Relaxed surfaces of GdBN2 (R-3c)

Miller indices refer to the conventional cell with roughly a = 11.9 Å, c = 6.7 Å. A slab's termination, or an adsorbate's site, needn't be the most stable one. Unless it was free, the lattice is the bulk crystal's, which may come from another functional.

A (10-11) slab (12 B, 12 Gd and 24 N atoms, net moment 28 μB), relaxed in r2SCAN+rVV10:
48
Lattice="7.2133 0 0 -2.5713 6.7395 0 0 0 26.5382" pbc="T T F"
N 1.689 5.03 7.995
B 2.965 5.566 8.368
N 4.141 4.715 8.515
N 5.532 0.249 8.888
Gd 5.005 2.648 8.986
Gd 1.31 3.206 9.02
B -1.883 5.27 9.114
N -0.724 4.386 9.401
Gd 0.592 6.419 9.371
B 6.722 0.649 9.623
N -1.783 6.676 9.561
N 3.173 2.007 10.342
N -0.549 1.825 10.508
B 3.121 3.236 11.151
N 1.89 4.02 11.162
Gd -0.478 3.991 11.7
Gd 1.211 0.823 11.812
N 0.715 6.146 11.85
N 4.307 3.631 11.921
B 1.91 5.303 11.872
Gd 4.848 1.277 12.126
B 4.273 4.952 12.554
N 3.08 5.785 12.589
N -1.734 5.461 13.201
N -0.337 2.005 13.338
N 2.063 1.681 13.949
B 0.87 2.514 13.984
Gd 0.295 6.19 14.412
N 0.836 3.836 14.617
N 4.427 1.32 14.688
B 3.233 2.163 14.667
Gd 3.932 6.643 14.727
Gd 5.621 3.475 14.839
N 3.253 3.447 15.376
B 2.022 4.23 15.388
N -1.522 5.641 16.03
N 1.97 5.459 16.196
B 0.992 0.078 16.915
N -0.288 0.791 16.977
N 5.867 3.081 17.137
Gd 4.551 1.047 17.167
B -0.187 2.196 17.424
Gd 3.833 4.261 17.518
Gd 0.138 4.818 17.552
N 2.182 0.478 17.65
N 1.002 2.751 18.023
B 2.178 1.9 18.171
N 3.453 2.436 18.543

A (10-11) slab (12 B, 12 Gd and 24 N atoms, net moment 28 μB), relaxed in r2SCAN+rVV10 with the first 16 atoms held:
48
Lattice="7.2133 0 0 -2.5713 6.7395 0 0 0 26.344" pbc="T T F"
B 6.696 0.518 11.176
N -1.869 6.453 11.195
N -0.518 1.807 11.866
N 3.089 1.926 11.93
B 3.089 3.215 12.621
N 1.869 4.019 12.602
Gd -0.518 4.003 13.043
Gd 1.218 0.805 13.301
N 4.309 3.645 13.301
B 1.903 5.302 13.301
N 0.699 6.131 13.301
Gd 4.825 1.287 13.559
B 4.275 4.937 13.981
N 3.089 5.79 14
N -0.337 2.07 14.736
N -1.734 5.397 14.672
B -0.494 2.206 7.634
N 0.861 2.296 7.748
N 5.489 2.694 7.714
Gd 3.254 3.621 7.827
Gd -0.284 4.677 8.129
B 1.84 1.3 8.318
N -0.818 6.663 8.257
N 2.905 1.941 9.134
N 1.799 4.962 9.092
N 4.183 4.733 9.691
B 2.966 5.554 9.748
Gd 4.969 2.467 10.286
N 5.482 0.091 10.468
N -0.677 4.361 10.489
B -1.882 5.207 10.455
Gd 0.48 6.615 10.518
Gd 1.335 3 10.558
N 2.156 1.828 15.159
B 0.926 2.582 15.339
Gd 0.287 6.143 15.74
N 4.407 1.291 16.019
B 3.27 2.253 15.963
N 0.88 3.814 16.123
Gd 3.871 6.529 16.145
Gd 5.796 3.177 16.496
N 3.367 3.469 16.768
B 2.123 4.26 16.818
N 2.08 5.608 17.379
N 1.733 0.3 17.79
N 6.527 1.428 18.029
B 0.596 0.97 18.06
Gd 4.14 0.725 18.272

A (10-11) slab (18 B, 18 Gd and 36 N atoms, net moment 42 μB), relaxed in r2SCAN+rVV10 with the first 30 atoms held:
72
Lattice="7.2133 0 0 -2.5713 6.7395 0 0 0 32.1493" pbc="T T F"
B 4.275 4.937 12.546
N 3.089 5.79 12.566
N -1.734 5.397 13.237
N -0.337 2.07 13.301
N 2.054 1.676 13.973
B 0.868 2.529 13.992
Gd 0.318 6.18 14.414
N 4.444 1.335 14.672
B 3.24 2.165 14.672
N 0.834 3.822 14.672
Gd 3.924 6.661 14.672
Gd 5.66 3.463 14.93
N 3.273 3.447 15.371
B 2.054 4.251 15.352
N 2.054 5.54 16.043
N -1.553 5.659 16.107
B 1.018 0.209 16.797
N -0.201 1.013 16.778
Gd 4.625 0.996 17.219
N 2.238 0.638 17.477
B -0.168 2.295 17.477
N 5.841 3.125 17.477
Gd 3.79 4.538 17.477
Gd 0.183 5.02 17.736
B 2.204 1.931 18.158
N 1.018 2.784 18.177
N 3.409 2.39 18.848
N 2.235 5.803 18.912
N 4.625 5.409 19.584
B 3.439 6.262 19.603
N 1.678 5.041 7.982
B 2.954 5.572 8.359
N 4.13 4.718 8.504
N 5.523 0.253 8.884
Gd 4.991 2.651 8.989
Gd 1.29 3.215 9
B -1.894 5.27 9.107
N -0.734 4.387 9.383
Gd 0.582 6.42 9.366
B 6.713 0.649 9.621
N -1.795 6.67 9.568
N 3.141 2.003 10.333
N -0.553 1.829 10.499
B 3.104 3.247 11.121
N 1.878 4.037 11.14
Gd -0.487 3.994 11.695
Gd 1.214 0.841 11.802
N 4.299 3.638 11.868
B 1.91 5.317 11.856
N 0.711 6.157 11.862
Gd 4.838 1.298 12.122
Gd 5.447 3.162 20.027
N 5.987 0.821 20.281
Gd 1.858 3.619 20.347
N -0.21 5.043 20.288
B -1.409 5.883 20.293
Gd 3.559 0.465 20.454
N 1.194 0.423 21.01
B -0.032 1.213 21.028
N 3.625 2.631 21.65
N -0.069 2.456 21.816
B 3.572 3.811 22.529
N 2.295 4.53 22.581
N 3.806 0.073 22.767
Gd -0.082 4.779 22.784
B 2.395 5.929 23.043
Gd 1.782 1.245 23.149
Gd 5.295 1.808 23.161
N 4.762 4.206 23.265
N 3.584 6.481 23.646
B 4.76 5.628 23.791
N -1.178 6.158 24.167
